Relaxed structures: Fm-3m SrTe(100) on P3221 SiO2(10-11)

3 cells of SrTe(100) on 2 of SiO2(10-11), with [011] along [1-210]; the film is strained by +3.2% and −3.5% in the plane and +0.3% along its normal. The learned potential PET-MAD placed the film on the substrate, for up to three pairs of terminations. DFT then relaxed up to 6 Å on each side of the interface, with the rest of the substrate held and the rest of the film rigid, and the same atoms of each slab alone.

The interface (72 O, 36 Si, 18 Sr and 18 Te atoms), relaxed in r2SCAN+rVV10:
144
Lattice="4.874 0 0 0 13.6808 0 0 0 51.2" pbc="T T F"
O 3.217 0.142 6.736
O 0.78 6.982 6.736
O 3.18 5.485 6.883
O 0.743 12.325 6.883
Si 2.142 6.693 7.346
Si 4.579 13.533 7.346
O 1.702 3.316 7.468
O 4.139 10.157 7.468
Si 2.88 4.304 7.926
Si 0.443 11.144 7.926
O 0.51 1.047 8.08
O 2.947 7.887 8.08
Si 0.67 2.579 8.473
O 4.133 3.442 8.49
Si 3.107 9.419 8.473
O 1.696 10.282 8.49
O 1.983 5.482 8.925
O 4.42 12.323 8.925
O 1.455 2.608 9.922
O 3.892 9.449 9.922
O 3.413 0.697 10.294
Si 1.172 5.924 10.315
O 0.976 7.538 10.294
Si 3.609 12.764 10.315
O 4.59 5.261 10.516
O 2.153 12.101 10.516
Si 2.519 1.904 10.933
Si 0.082 8.745 10.933
O 3.544 3.045 11.511
O 2.13 5.372 11.491
O 1.107 9.886 11.511
O 4.567 12.213 11.491
Si 3.569 4.657 11.638
Si 1.132 11.497 11.638
O 1.675 1.264 12.148
O 4.112 8.105 12.148
O 4.112 5.041 13.107
O 1.675 11.881 13.107
Si 1.132 1.648 13.616
Si 3.569 8.488 13.616
O 1.107 3.26 13.743
O 3.544 10.1 13.743
O 4.529 1.033 13.811
O 2.092 7.874 13.811
Si 0.173 4.455 14.288
Si 2.61 11.295 14.288
O 2.092 1.036 14.765
O 1.107 5.65 14.833
O 4.529 7.876 14.765
O 3.544 12.49 14.833
Si 3.569 0.421 14.96
Si 1.132 7.262 14.96
O 4.112 3.869 15.47
O 1.675 10.709 15.47
O 4.112 0.805 16.428
O 1.675 7.645 16.428
Si 3.569 4.253 16.938
Si 1.132 11.093 16.938
O 2.092 3.638 17.133
O 3.544 5.864 17.065
O 4.529 10.478 17.133
O 1.107 12.705 17.065
Si 0.173 0.219 17.61
Si 2.61 7.059 17.61
O 4.529 3.641 18.086
O 2.092 10.481 18.086
O 1.107 1.414 18.155
O 3.544 8.255 18.155
Si 1.132 3.026 18.281
Si 3.569 9.866 18.281
O 1.675 6.474 18.791
O 4.112 13.314 18.791
O 1.675 3.41 19.75
O 4.112 10.25 19.75
Si 3.478 0.013 20.224
Si 1.24 6.846 20.303
O 1.18 8.47 20.287
O 1.988 13.072 20.265
O 3.403 1.598 20.53
O 4.701 6.154 20.632
Si 0.256 9.649 20.857
Si 2.494 2.847 21.021
O 4.438 13.014 21.331
O 2.269 6.367 21.448
O 1.155 10.866 21.408
Si 1.075 12.482 21.462
O 3.47 4.01 21.575
Si 3.664 5.613 21.757
O 4.318 8.991 22.095
O 1.436 2.403 22.19
O 1.695 12.976 22.858
O 4.145 5.936 23.262
O 3.634 11.172 23.389
Si 3.803 9.58 23.491
Si 1.459 2.801 23.773
O 2.429 8.821 23.815
O 1.271 4.394 23.893
Si 2.691 12.38 23.977
O 2.934 2.409 24.28
O 3.848 13.523 24.253
Si 0.247 5.513 24.511
O 0.009 9.35 24.707
O 0.46 1.963 24.776
O 1.027 6.922 24.93
Si 3.848 1.289 24.98
Si 1.386 8.488 24.99
O 1.986 11.892 25.293
O 4.484 5.013 25.857
Sr 4.78 11.616 26.36
Te 2.218 9.195 27.236
Te 3.061 0.709 27.282
Sr 0.063 3.225 27.475
Sr 4.75 6.856 27.587
Te 2.372 5.018 28.221
Te 4.838 11.842 30.826
Sr 2.426 0.454 31.067
Te 4.856 2.678 31.073
Te 4.809 7.351 31.065
Sr 2.373 9.578 31.101
Sr 2.393 4.997 31.26
Te 2.397 0.45 34.414
Sr 4.834 2.73 34.414
Te 2.397 5.01 34.414
Sr 4.834 7.29 34.414
Te 2.397 9.57 34.414
Sr 4.834 11.85 34.414
Sr 2.397 0.45 37.763
Te 4.834 2.73 37.763
Sr 2.397 5.01 37.763
Te 4.834 7.29 37.763
Sr 2.397 9.57 37.763
Te 4.834 11.85 37.763
Te 2.4 0.454 41.069
Sr 4.84 2.734 41.113
Te 2.4 5.014 41.069
Sr 4.84 7.294 41.113
Te 2.4 9.574 41.069
Sr 4.84 11.855 41.113
Sr 2.402 0.453 44.328
Sr 2.402 5.014 44.328
Sr 2.402 9.574 44.328
Te 4.838 2.735 44.454
Te 4.838 7.295 44.454
Te 4.838 11.855 44.454

The strained slab of Fm-3m SrTe(100) alone (18 Sr and 18 Te atoms), relaxed in r2SCAN+rVV10:
36
Lattice="4.874 0 0 0 13.6808 0 0 0 30.24" pbc="T T F"
Te 2.388 0.471 6.755
Te 2.388 5.031 6.755
Te 2.388 9.591 6.755
Sr 4.826 2.749 6.881
Sr 4.826 7.31 6.881
Sr 4.826 11.87 6.881
Sr 2.386 0.468 10.095
Te 4.822 2.749 10.139
Sr 2.386 5.028 10.095
Te 4.822 7.31 10.139
Sr 2.386 9.589 10.095
Te 4.822 11.87 10.139
Te 2.384 0.467 13.445
Sr 4.821 2.747 13.445
Te 2.384 5.027 13.445
Sr 4.821 7.307 13.445
Te 2.384 9.587 13.445
Sr 4.821 11.867 13.445
Sr 2.384 0.467 16.794
Te 4.821 2.747 16.794
Sr 2.384 5.027 16.794
Te 4.821 7.307 16.794
Sr 2.384 9.587 16.794
Te 4.821 11.867 16.794
Te 2.388 0.471 20.1
Sr 4.828 2.751 20.144
Te 2.388 5.031 20.1
Sr 4.828 7.311 20.144
Te 2.388 9.591 20.1
Sr 4.828 11.871 20.144
Sr 2.39 0.47 23.359
Sr 2.39 5.03 23.359
Sr 2.39 9.591 23.359
Te 4.825 2.752 23.485
Te 4.825 7.312 23.485
Te 4.825 11.872 23.485

The interface (72 O, 36 Si, 18 Sr and 18 Te atoms), relaxed in r2SCAN+rVV10:
144
Lattice="4.874 0 0 0 13.6808 0 0 0 53.76" pbc="T T F"
O 4.256 2.595 7.065
O 1.819 9.435 7.065
Si 3.633 3.105 8.358
Si 1.196 9.945 8.358
O 3.651 4.836 8.557
O 1.214 11.677 8.557
O 2.072 2.795 8.746
O 4.509 9.635 8.746
Si 3.029 5.871 9.52
Si 0.592 12.712 9.52
O 1.151 0.482 9.616
O 3.588 7.322 9.616
Si 1.095 2.146 9.807
O 4.458 2.668 9.754
Si 3.532 8.986 9.807
O 2.021 9.509 9.754
O 1.733 5.514 10.363
O 4.17 12.354 10.363
O 1.631 2.411 11.315
O 4.068 9.251 11.315
Si 1.123 5.906 11.837
Si 3.56 12.747 11.837
O 3.544 0.659 11.94
O 4.487 5.304 11.932
O 1.107 7.499 11.94
O 2.05 12.145 11.932
Si 2.595 1.862 12.466
Si 0.158 8.702 12.466
O 3.544 3.045 13.011
O 2.075 5.252 12.952
O 1.107 9.886 13.011
O 4.512 12.092 12.952
Si 3.569 4.657 13.138
Si 1.132 11.497 13.138
O 1.675 1.264 13.648
O 4.112 8.105 13.648
O 4.112 5.041 14.606
O 1.675 11.881 14.606
Si 1.132 1.648 15.116
Si 3.569 8.488 15.116
O 1.107 3.26 15.243
O 3.544 10.1 15.243
O 4.529 1.033 15.311
O 2.092 7.874 15.311
Si 0.173 4.455 15.788
Si 2.61 11.295 15.788
O 2.092 1.036 16.264
O 1.107 5.65 16.333
O 4.529 7.876 16.264
O 3.544 12.49 16.333
Si 3.569 0.421 16.459
Si 1.132 7.262 16.459
O 4.112 3.869 16.969
O 1.675 10.709 16.969
O 4.112 0.805 17.928
O 1.675 7.645 17.928
Si 3.569 4.253 18.438
Si 1.132 11.093 18.438
O 2.092 3.638 18.633
O 3.544 5.864 18.564
O 4.529 10.478 18.633
O 1.107 12.705 18.564
Si 0.173 0.219 19.109
Si 2.61 7.059 19.109
O 4.529 3.641 19.586
O 2.092 10.481 19.586
O 1.107 1.414 19.654
O 3.544 8.255 19.654
Si 1.132 3.026 19.781
Si 3.569 9.866 19.781
O 1.675 6.474 20.291
O 4.112 13.314 20.291
O 1.675 3.41 21.249
O 4.112 10.25 21.249
Si 3.42 0.086 21.67
Si 1.22 6.882 21.79
O 1.202 8.511 21.836
O 1.905 13.186 21.764
O 3.528 1.653 21.877
O 4.61 6.327 22.01
Si 0.196 9.624 22.396
Si 2.647 2.923 22.452
O 1.085 10.914 22.843
O 3.65 4.09 22.864
O 2.202 6.309 22.921
Si 1.056 12.488 22.962
O 4.299 13.047 23.009
Si 3.675 5.686 23.174
O 4.143 9.055 23.564
O 1.794 2.359 23.68
O 1.82 12.941 24.305
O 4.226 5.994 24.631
Si 3.365 12.719 24.724
O 3.818 11.228 24.894
Si 3.626 9.584 25.019
Si 1.319 2.858 25.176
O 1.421 4.468 25.215
O 2.077 9.266 25.211
O 4.653 2.413 25.293
O 3.89 0.072 25.739
Si 0.395 5.609 25.857
O 1.304 6.932 26.098
O 4.556 9.026 26.166
O 2.232 2.06 26.254
Si 3.809 1.613 26.441
Si 1.222 8.533 26.441
O 4.311 1.558 27.903
Te 4.229 4.808 27.887
O 1.738 8.857 27.873
Sr 1.753 6.732 29.213
Sr 1.451 1.122 29.266
Sr 1.654 10.412 29.844
Te 4 12.617 29.76
Te 4.153 8.335 30.286
Te 1.627 1.599 32.785
Sr 4.064 12.894 33.068
Te 1.649 6.01 33.153
Sr 4.081 3.841 33.287
Sr 4.077 8.346 33.349
Te 1.636 10.665 33.271
Sr 1.639 1.521 36.535
Te 4.076 3.801 36.535
Sr 1.639 6.082 36.535
Te 4.076 8.362 36.535
Sr 1.639 10.642 36.535
Te 4.076 12.922 36.535
Te 1.639 1.521 39.884
Sr 4.076 3.801 39.884
Te 1.639 6.082 39.884
Sr 4.076 8.362 39.884
Te 1.639 10.642 39.884
Sr 4.076 12.922 39.884
Sr 1.646 1.525 43.234
Te 4.079 3.805 43.19
Sr 1.646 6.086 43.234
Te 4.079 8.366 43.19
Sr 1.646 10.646 43.234
Te 4.079 12.926 43.19
Sr 4.082 3.805 46.449
Sr 4.082 8.365 46.449
Sr 4.082 12.925 46.449
Te 1.643 1.526 46.575
Te 1.643 6.086 46.575
Te 1.643 10.646 46.575
